Relaxed structures from a DFT study of interstitial H in amorphous In-Ga-Zn oxide (In:Ga:Zn = 2:2:1)

They can include metastable forms and reference structures, such as a clean host or a free molecule. Learned potentials proposed many of the starting structures, and made any amorphous part.

A periodic cell (Ga28HIn28O98Zn14, charge +1), relaxed in HSE06:
169
Lattice="12.8371 0 0 0 12.8371 0 0 0 12.8371" pbc="T T T"
O 6.799 9.45 0.074
O 0.308 0.084 0.381
Ga 7.797 0.616 0.407
O 6.157 1.465 0.353
O 4.702 11.481 0.391
H 0.827 2.441 0.466
O 2.483 5.024 0.548
Ga 11.585 11.924 0.535
O 9.153 1.788 0.576
In 5.755 3.484 0.685
O 6.675 6.654 0.717
Ga 11.151 8.786 0.656
Ga 1.31 9.93 0.779
In 0.959 6.441 1.043
In 8.22 10.618 1.119
O 9.313 4.967 1.181
O 1.987 8.323 1.246
O 9.418 8.921 1.216
O 12.332 10.218 1.228
Ga 2.762 3.362 1.276
O 12.434 4.698 1.377
O 3.27 0.782 1.585
O 11.906 7.405 1.619
In 5.528 8.145 1.63
Ga 7.731 5.669 1.837
O 2.138 11.243 1.788
O 10.348 12.054 1.826
Ga 1.46 0.266 1.853
Zn 10.86 5.807 1.924
O 7.472 12.381 1.924
O 1.371 2.474 2.091
Ga 3.965 11.176 2.073
In 9.276 3.005 2.203
O 7.066 3.95 2.183
O 4.26 3.49 2.433
O 11.245 2.422 2.543
Ga 12.749 3.419 2.753
O 4.276 6.721 2.787
O 7.211 9.448 2.765
O 4.385 9.492 2.787
In 4.447 1.283 3.206
O 1.22 6.526 3.164
In 2.679 8.117 3.229
Zn 12.34 10.641 3.188
O 0.317 0.055 3.264
In 10.942 0.486 3.336
O 7.88 6.686 3.31
In 8.983 8.401 3.318
Ga 4.213 5.065 3.552
O 4.727 11.996 3.572
Ga 7.52 0.19 3.654
O 9.012 1.269 3.731
O 6.372 1.71 3.725
O 10.876 9.197 3.661
O 10.62 6.262 3.848
In 12.314 7.62 3.925
O 0.83 9.371 3.898
Ga 6.891 3.499 4.127
O 8.763 3.921 4.08
In 5.986 10.21 4.296
O 0.011 3.966 4.497
O 5.766 4.895 4.512
O 11.407 11.638 4.623
O 2.921 4.561 4.742
Zn 6.674 6.572 4.827
Zn 1.252 5.505 4.887
O 7.429 11.64 4.853
O 3.492 1.234 4.997
Ga 9.781 5.209 5.075
O 5.888 8.233 5.221
O 2.832 8.455 5.288
Ga 10.534 10.089 5.33
In 0.374 0.043 5.392
O 11.303 1.321 5.438
Zn 9.168 2.337 5.457
O 9.07 8.808 5.49
O 0.399 6.985 5.71
Ga 1.354 9.623 5.675
O 1.873 11.505 5.779
In 2.727 2.901 5.944
Ga 12.208 2.979 5.979
O 7.075 3.05 6.001
In 3.908 12.296 5.984
O 10.428 3.809 6.118
O 8.222 5.948 6.091
O 0.951 1.907 6.154
Ga 4.397 8.568 6.174
O 4.725 10.423 6.226
O 12.02 9.417 6.271
Ga 9.15 7.494 6.745
O 9.806 11.261 6.721
Ga 10.556 0.189 6.769
O 8.721 0.909 6.767
O 5.859 0.06 6.874
O 10.701 6.492 6.891
Ga 6.076 1.83 6.991
In 7.716 11.794 7.025
O 4.335 2.4 7.413
O 12.376 12.255 7.379
In 7.411 4.521 7.53
In 12.453 7.639 7.483
O 1.498 9.588 7.546
O 12.535 3.784 7.696
O 2.513 4.224 7.657
Zn 11.345 10.448 7.854
O 4.21 8.165 7.961
O 6.776 10.157 8.001
Zn 1.434 11.546 7.973
O 5.58 5.31 8.128
In 10.811 4.781 8.196
O 3.388 12.21 8.178
O 10.795 1.274 8.294
Ga 4.231 4.092 8.306
O 6.821 2.565 8.534
O 8.79 7.831 8.472
Ga 2.477 8.476 8.636
In 4.76 10.474 8.591
Ga 1.168 3.513 8.74
O 9.022 3.985 8.673
In 8.826 1.693 8.813
O 1.267 7.146 8.778
O 11.7 8.902 9.04
Ga 7.587 9.046 9.178
Ga 11.821 0.092 9.277
In 3.59 1.173 9.344
Zn 5.093 6.839 9.35
O 8.252 12.307 9.252
O 1.602 1.85 9.389
O 10.799 11.388 9.492
O 11.634 6.167 9.568
O 3.171 9.689 9.83
O 0.595 11.914 9.831
O 4.228 3.37 9.998
O 6.386 8.014 10.129
Ga 0.53 6.284 10.234
In 10.252 7.73 10.167
O 1.161 4.531 10.291
O 8.754 9.532 10.543
O 5.517 10.937 10.499
Zn 6.769 12.42 10.465
O 5.335 0.928 10.552
In 6.397 2.743 10.579
O 3.725 6.334 10.599
In 12.222 10.164 10.743
Zn 2.352 11.165 10.747
Ga 9.306 11.337 10.665
O 8.294 1.79 10.794
O 11.64 1.012 10.9
O 2.793 0.161 11.219
In 0.835 0.968 11.271
In 3.012 4.548 11.362
O 8.98 6.594 11.352
O 10.55 3.837 11.524
Zn 10.071 1.972 11.636
O 11.441 8.468 11.738
O 1.157 6.924 11.809
Zn 2.967 7.701 11.815
O 1.19 10.102 11.824
O 6.895 4.201 11.924
Zn 8.907 4.743 11.894
In 7.449 7.758 11.908
O 10.743 11.149 11.982
Ga 5.255 10.103 12.08
O 8.067 11.985 12.104
O 0.859 2.762 12.379
Zn 12.136 3.906 12.42
In 4.349 0.628 12.529
O 3.874 2.91 12.644
O 4.372 8.618 12.665

A periodic cell (Ga28HIn28O98Zn14, charge +1), relaxed in r2SCAN:
169
Lattice="12.8371 0 0 0 12.8371 0 0 0 12.8371" pbc="T T T"
O 6.278 1.544 0.245
Ga 7.873 0.626 0.344
O 0.331 0.164 0.395
O 4.827 11.434 0.353
Ga 11.652 11.951 0.528
O 9.338 1.654 0.634
O 2.571 5.065 0.592
Ga 11.141 8.755 0.637
In 5.728 3.587 0.665
O 6.504 6.443 0.782
Ga 1.35 9.915 0.756
In 8.078 10.513 1.01
Ga 2.605 3.26 1.072
In 0.979 6.399 1.082
O 12.364 10.175 1.134
O 9.33 4.95 1.194
O 2.001 8.298 1.233
O 9.439 8.96 1.271
O 12.489 4.637 1.439
O 3.371 0.774 1.478
O 11.895 7.384 1.623
In 5.487 8.095 1.666
O 2.181 11.275 1.699
Ga 1.548 0.435 1.752
Ga 7.735 5.604 1.877
Zn 10.9 5.756 1.928
O 7.573 12.364 1.875
Ga 4.005 11.211 2.021
O 10.671 11.948 2.032
In 9.316 2.979 2.21
O 7.114 3.854 2.168
O 1.461 2.376 2.282
O 4.197 3.472 2.354
O 11.296 2.351 2.648
O 7.136 9.413 2.719
Ga 12.807 3.368 2.796
O 4.229 6.746 2.829
O 4.351 9.52 2.782
Zn 12.072 10.588 3.06
In 4.389 1.382 3.179
O 1.193 6.554 3.204
In 2.635 8.165 3.24
O 7.782 6.697 3.298
In 8.936 8.388 3.332
O 0.818 12.747 3.402
In 10.841 0.497 3.493
Ga 4.144 5.031 3.46
H 1.241 11.871 3.491
O 4.755 12.047 3.529
Ga 7.449 0.168 3.615
O 10.811 9.213 3.715
O 8.938 1.281 3.769
O 6.334 1.695 3.752
O 10.546 6.313 3.828
In 12.282 7.63 3.93
O 0.752 9.447 3.86
Ga 6.885 3.48 4.111
O 8.767 3.947 4.078
In 5.952 10.202 4.29
O 5.713 4.851 4.434
O 12.815 4.017 4.518
O 2.887 4.591 4.716
O 11.526 11.671 4.66
Zn 6.569 6.53 4.82
O 7.443 11.615 4.824
Zn 1.242 5.545 4.928
O 3.428 1.243 4.97
Ga 9.757 5.257 5.101
O 5.83 8.211 5.213
O 2.742 8.489 5.3
Ga 10.52 10.123 5.368
O 11.309 1.344 5.489
Zn 9.089 2.388 5.498
O 9.008 8.864 5.518
In 0.377 0.093 5.554
O 0.349 7.003 5.742
Ga 1.24 9.648 5.68
O 1.862 11.504 5.781
In 2.728 2.937 5.924
In 3.904 12.315 5.943
Ga 12.179 3.045 5.991
O 7.085 3.075 6.008
O 10.375 3.827 6.146
O 8.143 5.966 6.077
O 0.93 1.98 6.215
Ga 4.329 8.568 6.153
O 4.708 10.426 6.197
O 12.018 9.452 6.285
Ga 9.051 7.523 6.75
O 9.823 11.309 6.73
O 5.863 0.072 6.848
O 8.729 0.943 6.803
O 10.615 6.511 6.83
Ga 10.547 0.252 6.861
Ga 6.09 1.844 7.001
In 7.713 11.805 7.009
O 4.342 2.419 7.376
In 12.386 7.645 7.523
O 12.382 12.3 7.45
O 2.499 4.258 7.642
In 7.396 4.553 7.568
O 1.454 9.616 7.565
O 12.513 3.874 7.673
O 4.152 8.172 7.945
Zn 11.36 10.51 7.885
O 6.771 10.157 7.978
Zn 1.476 11.535 8.04
O 5.539 5.337 8.087
O 3.397 12.237 8.145
In 10.765 4.822 8.195
Ga 4.213 4.099 8.299
O 10.828 1.35 8.359
O 8.684 7.776 8.493
In 4.745 10.486 8.547
O 6.826 2.572 8.563
Ga 1.14 3.527 8.701
Ga 2.43 8.511 8.661
O 8.995 4.027 8.759
O 1.225 7.179 8.814
In 8.834 1.724 8.873
O 11.633 8.96 9.037
Ga 7.532 9.058 9.211
O 8.253 12.361 9.233
Ga 11.917 0.178 9.335
In 3.61 1.204 9.314
O 1.588 1.858 9.345
Zn 4.969 6.833 9.284
O 11.569 6.261 9.515
O 10.83 11.498 9.512
O 3.17 9.741 9.81
O 0.634 11.918 9.857
O 4.209 3.336 9.969
O 6.292 7.982 10.087
O 1.057 4.549 10.242
Ga 0.45 6.302 10.246
In 10.154 7.799 10.184
Zn 6.758 12.355 10.424
O 5.394 0.903 10.493
O 8.782 9.6 10.458
O 5.561 10.856 10.465
In 6.437 2.737 10.644
O 3.689 6.275 10.6
Ga 9.32 11.387 10.638
In 12.228 10.2 10.751
Zn 2.363 11.199 10.774
O 11.777 1.123 10.943
O 8.394 1.84 10.886
O 2.858 0.178 11.205
In 2.912 4.467 11.347
In 0.968 1.135 11.352
O 8.94 6.573 11.377
Zn 10.193 2.015 11.694
O 10.751 3.861 11.679
O 11.415 8.489 11.714
O 1.095 6.888 11.834
O 1.228 10.057 11.792
O 6.965 4.282 11.899
Zn 9.057 4.726 11.91
In 7.151 7.371 11.857
Zn 2.916 7.609 11.852
Ga 5.252 9.998 12.03
O 10.732 11.23 12.004
O 8.038 11.95 12.067
O 1.311 2.908 12.398
Zn 12.443 3.779 12.424
In 4.475 0.617 12.477
O 3.97 2.904 12.578
O 4.35 8.531 12.641
O 6.785 9.234 12.822

A periodic cell (Ga28HIn28O98Zn14, charge +1), relaxed in HSE06:
169
Lattice="12.8371 0 0 0 12.8371 0 0 0 12.8371" pbc="T T T"
O 6.253 1.495 0.292
O 4.795 11.439 0.346
O 0.345 0.164 0.387
Ga 7.861 0.607 0.371
Ga 11.673 11.948 0.52
O 9.3 1.667 0.639
O 2.555 5.065 0.576
Ga 11.134 8.758 0.639
In 5.731 3.525 0.678
O 6.561 6.515 0.778
Ga 1.341 9.913 0.754
In 8.058 10.509 1.017
Ga 2.601 3.268 1.069
In 0.973 6.407 1.079
O 12.358 10.169 1.131
O 9.325 4.951 1.215
O 1.992 8.301 1.237
O 9.437 8.988 1.28
O 3.366 0.766 1.491
O 12.497 4.644 1.451
O 11.889 7.387 1.616
In 5.459 8.096 1.642
O 2.17 11.269 1.703
Ga 1.543 0.438 1.755
Ga 7.73 5.618 1.88
Zn 10.904 5.756 1.942
O 7.6 12.345 1.897
Ga 3.989 11.207 2.015
O 10.728 11.981 2.039
In 9.308 2.982 2.206
O 7.095 3.878 2.167
O 1.448 2.38 2.262
O 4.191 3.464 2.36
O 11.28 2.37 2.664
O 7.125 9.409 2.719
Ga 12.805 3.369 2.799
O 4.227 6.736 2.811
O 4.348 9.514 2.763
Zn 12.059 10.598 3.061
In 4.392 1.363 3.179
O 1.19 6.567 3.195
In 2.639 8.156 3.229
O 7.845 6.686 3.318
In 8.922 8.419 3.334
O 0.836 12.752 3.414
In 10.837 0.514 3.502
Ga 4.152 5.025 3.463
H 1.258 11.88 3.489
O 4.756 12.034 3.511
Ga 7.449 0.165 3.626
O 6.335 1.695 3.727
O 10.807 9.209 3.717
O 8.936 1.273 3.776
O 10.593 6.285 3.845
In 12.286 7.639 3.93
O 0.744 9.452 3.862
Ga 6.876 3.478 4.107
O 8.754 3.928 4.068
In 5.934 10.209 4.275
O 5.727 4.867 4.426
O 0.005 4.003 4.52
O 2.9 4.588 4.725
O 11.512 11.685 4.664
Zn 6.593 6.549 4.812
O 7.412 11.615 4.832
Zn 1.244 5.549 4.915
O 3.473 1.246 4.985
Ga 9.741 5.238 5.067
O 5.826 8.226 5.201
O 2.766 8.515 5.27
Ga 10.52 10.125 5.37
O 11.302 1.346 5.5
Zn 9.097 2.384 5.504
O 9.021 8.853 5.514
In 0.361 0.082 5.557
O 0.368 7.03 5.729
Ga 1.26 9.653 5.661
O 1.862 11.518 5.802
In 2.729 2.928 5.917
Ga 12.186 3.04 5.986
O 7.075 3.072 6.006
In 3.905 12.326 5.976
O 10.389 3.841 6.121
O 8.174 5.962 6.082
O 0.938 1.966 6.186
Ga 4.335 8.582 6.152
O 4.702 10.438 6.204
O 12.005 9.461 6.289
Ga 9.085 7.517 6.749
O 9.806 11.308 6.724
O 8.725 0.94 6.811
O 5.87 0.078 6.857
Ga 10.544 0.241 6.867
O 10.654 6.538 6.871
Ga 6.088 1.847 7.01
In 7.706 11.807 7.013
O 4.343 2.414 7.381
O 12.363 12.299 7.441
In 12.409 7.675 7.507
O 1.45 9.595 7.537
O 2.505 4.238 7.631
In 7.402 4.545 7.555
O 12.504 3.841 7.68
O 4.149 8.156 7.932
Zn 11.346 10.505 7.889
O 6.762 10.171 7.992
Zn 1.473 11.52 8.024
O 5.552 5.313 8.098
In 10.78 4.835 8.179
O 3.406 12.248 8.154
Ga 4.214 4.088 8.298
O 10.812 1.32 8.374
O 8.701 7.798 8.482
O 6.83 2.577 8.563
Ga 2.433 8.507 8.637
In 4.744 10.499 8.552
Ga 1.146 3.524 8.696
O 9.014 4.019 8.704
O 1.214 7.192 8.815
In 8.832 1.72 8.866
O 11.641 8.948 9.042
Ga 7.538 9.057 9.2
O 8.25 12.352 9.247
Ga 11.906 0.156 9.344
In 3.606 1.207 9.328
O 1.597 1.863 9.35
Zn 4.988 6.826 9.29
O 10.822 11.478 9.518
O 11.563 6.227 9.554
O 3.154 9.758 9.77
O 0.623 11.895 9.828
O 4.203 3.331 9.967
O 6.315 7.975 10.088
O 1.089 4.558 10.223
Ga 0.454 6.297 10.242
In 10.167 7.784 10.172
Zn 6.754 12.36 10.439
O 5.388 0.916 10.511
O 8.772 9.587 10.466
O 5.538 10.869 10.467
In 6.44 2.736 10.631
O 3.697 6.256 10.598
Ga 9.313 11.374 10.643
In 12.216 10.191 10.752
Zn 2.336 11.203 10.761
O 11.786 1.112 10.942
O 8.388 1.844 10.864
O 2.844 0.186 11.202
In 0.966 1.153 11.349
In 2.917 4.457 11.345
O 8.941 6.575 11.367
Zn 10.18 2.004 11.692
O 10.739 3.841 11.72
O 11.384 8.504 11.714
O 1.088 6.884 11.835
O 1.205 10.075 11.795
O 6.944 4.235 11.927
Zn 9.059 4.737 11.934
In 7.205 7.444 11.862
Zn 2.928 7.572 11.852
Ga 5.232 10.013 12.028
O 10.741 11.249 11.998
O 8.039 11.947 12.082
O 1.306 2.913 12.388
In 4.451 0.617 12.48
Zn 12.436 3.781 12.453
O 3.964 2.898 12.587
O 4.34 8.543 12.636
O 6.767 9.268 12.818

A periodic cell (Ga28HIn28O98Zn14, charge +1), relaxed in r2SCAN:
169
Lattice="12.8371 0 0 0 12.8371 0 0 0 12.8371" pbc="T T T"
O 6.809 9.475 0.108
O 6.211 1.521 0.27
O 0.262 0.106 0.407
Ga 7.818 0.625 0.385
O 4.695 11.481 0.399
Ga 11.572 11.901 0.544
O 9.229 1.725 0.625
O 2.549 5.01 0.641
Ga 11.159 8.749 0.632
In 5.684 3.543 0.686
O 6.667 6.646 0.694
Ga 1.323 9.932 0.794
Ga 2.546 3.186 1.124
In 0.991 6.402 1.063
O 9.299 4.962 1.187
O 1.998 8.314 1.243
O 9.406 8.843 1.165
O 12.325 10.197 1.222
In 8.28 10.636 1.158
O 12.456 4.67 1.374
O 3.224 0.805 1.532
O 11.92 7.381 1.615
In 5.561 8.157 1.643
Ga 7.702 5.654 1.825
O 2.121 11.259 1.812
O 10.273 11.962 1.809
Ga 1.409 0.319 1.874
Zn 10.874 5.78 1.874
O 7.428 12.402 1.913
Ga 3.951 11.199 2.09
In 9.24 3.009 2.214
O 7.035 3.938 2.186
O 1.395 2.392 2.387
O 4.178 3.446 2.379
O 11.207 2.394 2.582
Ga 12.715 3.396 2.715
O 4.29 6.73 2.78
O 7.251 9.449 2.783
O 4.403 9.514 2.81
In 4.393 1.358 3.165
O 1.22 6.537 3.185
In 2.693 8.122 3.233
Zn 12.318 10.621 3.175
O 0.236 12.799 3.248
In 10.861 0.45 3.312
O 7.764 6.67 3.309
In 8.995 8.312 3.308
Ga 4.14 5.03 3.437
Ga 7.459 0.194 3.649
O 4.692 12.049 3.592
O 6.338 1.72 3.738
O 10.859 9.196 3.654
O 8.97 1.264 3.767
O 10.514 6.322 3.8
In 12.294 7.615 3.91
O 0.824 9.374 3.903
Ga 6.84 3.504 4.133
O 8.717 3.94 4.085
In 6.005 10.185 4.315
O 12.692 4.069 4.441
O 5.648 4.841 4.514
O 11.321 11.616 4.608
H 1.169 2.108 4.668
O 2.861 4.588 4.687
Zn 6.564 6.513 4.823
Zn 1.205 5.506 4.888
O 7.419 11.652 4.867
O 3.568 1.305 5.035
Ga 9.723 5.253 5.068
O 5.891 8.209 5.25
O 2.833 8.426 5.308
Ga 10.484 10.07 5.339
In 0.272 12.708 5.369
O 11.34 1.307 5.462
Zn 9.057 2.355 5.471
O 9.023 8.818 5.491
O 1.042 1.985 5.631
O 0.368 6.984 5.719
Ga 1.366 9.6 5.679
O 1.895 11.493 5.749
Ga 12.085 3.03 5.861
In 3.938 12.303 5.93
In 2.956 3.019 5.981
O 7.075 3.071 6.03
O 10.342 3.814 6.113
O 8.146 5.951 6.089
Ga 4.399 8.553 6.202
O 4.732 10.416 6.223
O 11.999 9.441 6.276
Ga 9.083 7.495 6.74
Ga 10.545 0.226 6.822
O 8.729 0.941 6.812
O 10.645 6.478 6.807
O 9.809 11.283 6.75
O 5.867 0.067 6.917
In 7.72 11.8 7.048
Ga 6.124 1.832 7.05
O 12.416 12.289 7.37
O 4.398 2.453 7.474
In 12.416 7.643 7.492
O 1.499 9.594 7.547
O 12.566 3.712 7.563
In 7.424 4.54 7.599
O 2.535 4.25 7.671
Zn 11.351 10.488 7.862
O 4.223 8.172 7.998
O 6.781 10.147 8.005
Zn 1.471 11.54 7.997
In 10.836 4.766 8.134
O 3.39 12.231 8.143
O 5.59 5.349 8.193
O 10.847 1.307 8.334
Ga 4.244 4.143 8.415
O 8.757 7.802 8.481
O 6.859 2.581 8.597
In 4.757 10.495 8.583
Ga 1.155 3.505 8.705
O 9.062 4.003 8.735
Ga 2.479 8.49 8.658
O 1.269 7.16 8.776
In 8.867 1.714 8.878
O 11.677 8.935 9.029
Ga 7.571 9.039 9.201
Ga 11.908 0.145 9.33
In 3.597 1.185 9.341
O 1.561 1.814 9.292
O 8.26 12.328 9.261
O 11.649 6.208 9.447
Zn 5.087 6.855 9.443
O 10.826 11.46 9.493
O 3.163 9.727 9.832
O 0.619 11.889 9.823
O 4.174 3.331 10.043
O 1.062 4.521 10.234
Ga 0.516 6.297 10.22
In 10.251 7.739 10.151
O 6.393 8.023 10.194
O 5.367 0.901 10.524
O 8.777 9.537 10.539
O 5.529 10.917 10.505
Zn 6.775 12.383 10.47
O 3.68 6.265 10.602
In 6.436 2.71 10.674
In 12.251 10.176 10.734
Ga 9.325 11.356 10.661
Zn 2.354 11.192 10.772
O 11.736 1.095 10.937
O 8.381 1.816 10.871
O 2.807 0.182 11.204
In 0.915 1.103 11.393
In 2.893 4.474 11.41
O 9.032 6.576 11.366
O 10.7 3.855 11.648
Zn 10.153 2.007 11.713
O 11.489 8.444 11.714
O 1.17 6.864 11.813
O 1.214 10.095 11.837
Zn 8.994 4.725 11.918
Zn 2.981 7.645 11.851
O 6.953 4.223 11.958
In 7.533 7.79 11.958
O 10.749 11.133 11.977
Ga 5.255 10.091 12.092
O 8.082 11.98 12.095
O 1.246 2.88 12.43
Zn 12.389 3.775 12.39
In 4.384 0.633 12.518
O 3.907 2.864 12.619
O 4.375 8.601 12.669

A periodic cell (Ga28HIn28O98Zn14, charge +1), relaxed in HSE06:
169
Lattice="12.8371 0 0 0 12.8371 0 0 0 12.8371" pbc="T T T"
O 6.799 9.447 0.072
O 6.195 1.486 0.303
O 0.285 0.114 0.41
Ga 7.812 0.612 0.407
O 4.685 11.472 0.393
Ga 11.591 11.913 0.539
O 9.198 1.74 0.627
O 2.543 5.035 0.616
In 5.693 3.506 0.691
O 6.676 6.658 0.717
Ga 11.153 8.753 0.652
Ga 1.315 9.931 0.789
Ga 2.549 3.23 1.114
In 0.973 6.411 1.067
In 8.231 10.613 1.122
O 9.303 4.963 1.204
O 1.989 8.313 1.237
O 9.415 8.896 1.206
O 12.324 10.197 1.22
O 12.471 4.67 1.396
O 3.259 0.731 1.573
O 11.912 7.382 1.622
In 5.54 8.161 1.626
Ga 7.707 5.654 1.836
O 2.104 11.246 1.818
O 10.33 12.001 1.821
Ga 1.417 0.317 1.884
Zn 10.884 5.772 1.911
O 7.46 12.376 1.925
Ga 3.933 11.221 2.087
In 9.248 3.007 2.213
O 7.032 3.944 2.179
O 1.413 2.391 2.338
O 4.182 3.451 2.38
O 11.208 2.409 2.594
Ga 12.735 3.379 2.719
O 4.295 6.726 2.768
O 7.214 9.439 2.761
O 4.389 9.519 2.779
In 4.41 1.355 3.169
O 1.217 6.553 3.183
In 2.702 8.106 3.204
Zn 12.278 10.599 3.173
O 0.253 0.009 3.274
In 10.885 0.464 3.322
O 7.837 6.662 3.32
In 8.972 8.357 3.307
Ga 4.163 5.03 3.445
O 4.695 12.03 3.603
Ga 7.479 0.187 3.654
O 6.354 1.714 3.715
O 10.85 9.174 3.675
O 8.986 1.253 3.773
O 10.572 6.28 3.828
In 12.297 7.617 3.948
O 0.813 9.381 3.925
Ga 6.846 3.498 4.126
O 8.715 3.922 4.076
In 5.982 10.2 4.288
O 12.767 4.011 4.455
O 5.685 4.862 4.494
O 11.324 11.609 4.606
H 1.153 2.088 4.716
O 2.897 4.597 4.707
Zn 6.603 6.537 4.813
Zn 1.222 5.507 4.88
O 7.394 11.648 4.867
O 3.604 1.32 5.036
Ga 9.71 5.237 5.05
O 5.905 8.233 5.231
O 2.891 8.442 5.259
Ga 10.454 10.076 5.346
In 0.266 12.69 5.375
O 11.345 1.306 5.478
Zn 9.074 2.349 5.473
O 8.993 8.817 5.478
Ga 1.485 9.638 5.627
O 1.06 1.952 5.674
O 0.383 6.98 5.727
O 1.926 11.521 5.73
Ga 12.093 3.023 5.877
In 3.955 12.325 5.939
In 2.957 3.013 5.977
O 7.069 3.068 6.026
O 10.361 3.824 6.093
O 8.172 5.95 6.096
Ga 4.43 8.558 6.203
O 4.71 10.425 6.25
O 11.881 9.405 6.318
Ga 9.111 7.503 6.735
O 9.783 11.304 6.739
Ga 10.551 0.221 6.835
O 8.733 0.95 6.825
O 10.666 6.498 6.842
O 5.877 0.074 6.917
In 7.716 11.809 7.048
Ga 6.124 1.838 7.057
O 12.41 12.274 7.353
O 4.398 2.447 7.469
In 12.421 7.679 7.478
O 1.472 9.586 7.479
O 12.552 3.703 7.581
In 7.425 4.533 7.584
O 2.538 4.225 7.665
Zn 11.318 10.474 7.876
O 4.193 8.132 7.971
O 6.767 10.172 8.018
Zn 1.465 11.535 7.988
In 10.842 4.79 8.129
O 3.388 12.267 8.136
O 5.594 5.319 8.188
O 10.844 1.28 8.354
Ga 4.244 4.12 8.411
O 8.771 7.837 8.466
O 6.861 2.586 8.598
Ga 2.464 8.506 8.609
In 4.751 10.539 8.573
Ga 1.153 3.505 8.705
O 9.073 3.995 8.682
O 1.245 7.195 8.783
In 8.871 1.718 8.869
O 11.688 8.925 9.064
Ga 7.569 9.047 9.189
O 1.565 1.827 9.317
O 8.252 12.329 9.273
Ga 11.901 0.127 9.353
In 3.587 1.192 9.36
Zn 5.062 6.842 9.41
O 11.625 6.189 9.494
O 10.816 11.451 9.493
O 3.131 9.782 9.741
O 0.606 11.871 9.802
O 4.164 3.318 10.041
O 1.083 4.545 10.211
Ga 0.505 6.307 10.217
In 10.242 7.741 10.157
O 6.386 8.006 10.151
O 5.361 0.91 10.541
O 8.763 9.544 10.529
O 5.503 10.917 10.504
Zn 6.765 12.376 10.478
O 3.693 6.237 10.615
In 6.448 2.7 10.665
In 12.236 10.167 10.746
Ga 9.319 11.351 10.659
O 8.387 1.823 10.849
Zn 2.323 11.202 10.762
O 11.75 1.089 10.949
O 2.796 0.192 11.213
In 0.918 1.13 11.405
In 2.887 4.456 11.397
O 8.998 6.583 11.35
Zn 10.148 2.003 11.715
O 10.695 3.843 11.68
O 11.443 8.462 11.732
O 1.144 6.863 11.819
O 1.199 10.104 11.835
Zn 9.009 4.742 11.936
Zn 2.983 7.584 11.873
In 7.46 7.741 11.919
O 6.931 4.196 11.962
O 10.76 11.17 11.965
Ga 5.24 10.088 12.088
O 8.076 11.976 12.108
O 1.252 2.911 12.406
Zn 12.387 3.796 12.412
In 4.372 0.628 12.527
O 3.903 2.853 12.639
O 4.374 8.585 12.65
